Relaxed structures from a DFT study of Sn at the coincidence interface of Mo(110) with Ti-terminated TiN(111)

They can include metastable forms and reference structures, such as a clean host or a free molecule. Learned potentials proposed many of the starting structures, and made any amorphous part.

A slab (Mo84N39SnTi52, net moment 6.4 μB), relaxed in r2SCAN with the first 40 atoms held:
176
Lattice="7.2762 2.5725 0 -1.819 12.8626 0 0 0 33.65" pbc="T T F"
N 1.835 0.884 12.577
N 0.319 3.456 12.578
N 3.259 3.461 12.578
N 6.189 3.461 12.577
N 1.681 6.017 12.583
N 4.643 6.024 12.578
N 0.082 8.575 12.595
N 3.031 8.578 12.595
N 5.992 8.583 12.59
N -1.424 11.161 12.583
N 1.496 11.155 12.588
N 4.421 11.15 12.592
N 2.935 13.741 12.579
Ti 1.846 2.611 13.77
Ti 4.768 2.605 13.777
Ti 0.226 5.182 13.75
Ti 3.209 5.189 13.752
Ti 6.176 5.189 13.76
Ti 1.546 7.737 13.759
Ti 4.521 7.745 13.751
Ti -0.001 10.304 13.781
Ti 2.92 10.304 13.777
Ti 5.861 10.306 13.769
Ti -1.424 12.889 13.78
Ti 1.472 12.885 13.781
Ti 4.369 12.88 13.781
Mo 1.382 1.33 16.116
Mo 5.931 3.897 16.137
Mo -0.294 6.532 16.12
Mo 2.426 6.517 16.117
Mo 5.132 6.501 16.129
Mo -1.203 9.114 16.118
Mo 1.534 9.121 16.127
Mo 4.26 9.118 16.127
Mo 0.562 11.66 16.099
Mo 3.323 11.675 16.106
Mo 2.311 14.204 16.103
Mo 5.072 14.217 16.098
Mo 0.544 3.909 16.151
Mo 3.229 3.897 16.155
Sn 3.062 6.879 4.22
Ti 1.804 2.599 6.492
Ti 4.729 2.6 6.498
Ti 0.263 5.194 6.482
Ti 3.196 5.196 6.525
Ti 6.119 5.181 6.483
Ti 1.662 7.747 6.533
Ti 4.568 7.739 6.517
Ti 0.101 10.32 6.499
Ti 3.042 10.311 6.488
Ti 5.989 10.327 6.494
Ti -1.424 12.888 6.493
Ti 1.508 12.895 6.499
Ti 4.441 12.899 6.497
N 0.341 1.748 7.621
N 3.278 1.743 7.638
N 1.734 4.315 7.627
N 4.688 4.312 7.634
N 0.188 6.886 7.639
N 6.087 6.889 7.621
N 1.589 9.47 7.641
N 4.534 9.468 7.631
N 0.056 12.031 7.638
N 2.991 12.029 7.631
N 5.927 12.03 7.638
N 4.394 14.607 7.635
N 3.139 6.89 7.693
Ti 0.289 3.458 8.84
Ti 6.166 3.459 8.848
Ti 6.014 8.598 8.85
Ti 1.823 0.885 8.851
Ti 3.228 3.461 8.852
Ti 1.673 6.022 8.861
Ti 4.638 6.024 8.861
Ti 0.137 8.597 8.859
Ti 3.076 8.612 8.867
Ti -1.4 11.171 8.854
Ti 1.537 11.17 8.855
Ti 4.472 11.17 8.851
Ti 2.94 13.745 8.854
N 1.788 2.599 10.112
N 4.724 2.599 10.114
N 0.239 5.165 10.114
N 3.187 5.168 10.116
N 6.131 5.169 10.114
N 1.624 7.739 10.122
N 4.572 7.739 10.119
N 0.079 10.312 10.121
N 3.017 10.314 10.124
N 5.956 10.31 10.119
N -1.44 12.888 10.116
N 1.489 12.889 10.118
N 4.421 12.886 10.12
Ti 0.353 1.743 11.383
Ti 3.289 1.741 11.384
Ti 1.745 4.308 11.38
Ti 4.69 4.312 11.384
Ti 0.167 6.869 11.377
Ti 3.118 6.873 11.375
Ti 6.072 6.878 11.377
Ti 1.56 9.441 11.383
Ti 4.501 9.44 11.38
Ti 0.05 12.024 11.382
Ti 2.977 12.02 11.381
Ti 5.905 12.016 11.379
Ti 4.4 14.601 11.383
Mo 2.362 2.641 18.341
Mo 5.092 2.641 18.331
Mo 0.579 7.797 18.343
Mo -0.346 10.374 18.319
Mo 2.39 10.373 18.323
Mo 5.124 10.371 18.331
Mo -1.272 12.935 18.322
Mo 1.461 12.94 18.316
Mo 4.195 12.944 18.316
Mo -0.368 2.645 18.351
Mo 1.465 5.224 18.371
Mo 4.184 5.221 18.363
Mo 3.304 7.796 18.357
Mo 6.023 7.797 18.369
Mo 1.462 1.359 20.56
Mo 0.561 3.932 20.572
Mo 3.287 3.93 20.57
Mo 6.012 3.93 20.565
Mo -0.352 6.513 20.569
Mo 2.378 6.511 20.572
Mo 5.108 6.507 20.573
Mo -1.256 9.084 20.556
Mo 1.471 9.085 20.561
Mo 4.197 9.086 20.565
Mo 0.56 11.653 20.552
Mo 3.291 11.654 20.553
Mo 2.373 14.223 20.556
Mo 5.105 14.224 20.553
Mo -0.35 2.649 22.802
Mo 2.379 2.648 22.799
Mo 5.108 2.648 22.796
Mo 1.469 5.223 22.801
Mo 4.198 5.223 22.802
Mo 0.559 7.796 22.798
Mo 3.288 7.796 22.8
Mo 6.017 7.796 22.8
Mo -0.351 10.367 22.791
Mo 2.378 10.368 22.793
Mo 5.106 10.368 22.796
Mo -1.259 12.938 22.794
Mo 1.468 12.938 22.792
Mo 4.196 12.939 22.791
Mo 1.47 1.361 25.035
Mo 0.561 3.934 25.041
Mo 3.29 3.934 25.039
Mo 6.018 3.933 25.037
Mo -0.352 6.51 25.04
Mo 2.377 6.509 25.041
Mo 5.107 6.508 25.041
Mo -1.262 9.083 25.035
Mo 1.466 9.084 25.037
Mo 4.195 9.083 25.038
Mo 0.559 11.654 25.032
Mo 3.287 11.655 25.033
Mo 2.379 14.225 25.034
Mo 5.107 14.226 25.033
Mo -0.346 2.65 27.163
Mo 2.382 2.649 27.163
Mo 5.11 2.649 27.162
Mo 1.471 5.223 27.163
Mo 4.2 5.223 27.163
Mo 0.556 7.796 27.162
Mo 3.286 7.796 27.163
Mo 6.016 7.796 27.163
Mo -0.353 10.368 27.161
Mo 2.375 10.368 27.161
Mo 5.103 10.368 27.162
Mo -1.258 12.939 27.161
Mo 1.469 12.939 27.161
Mo 4.196 12.939 27.161
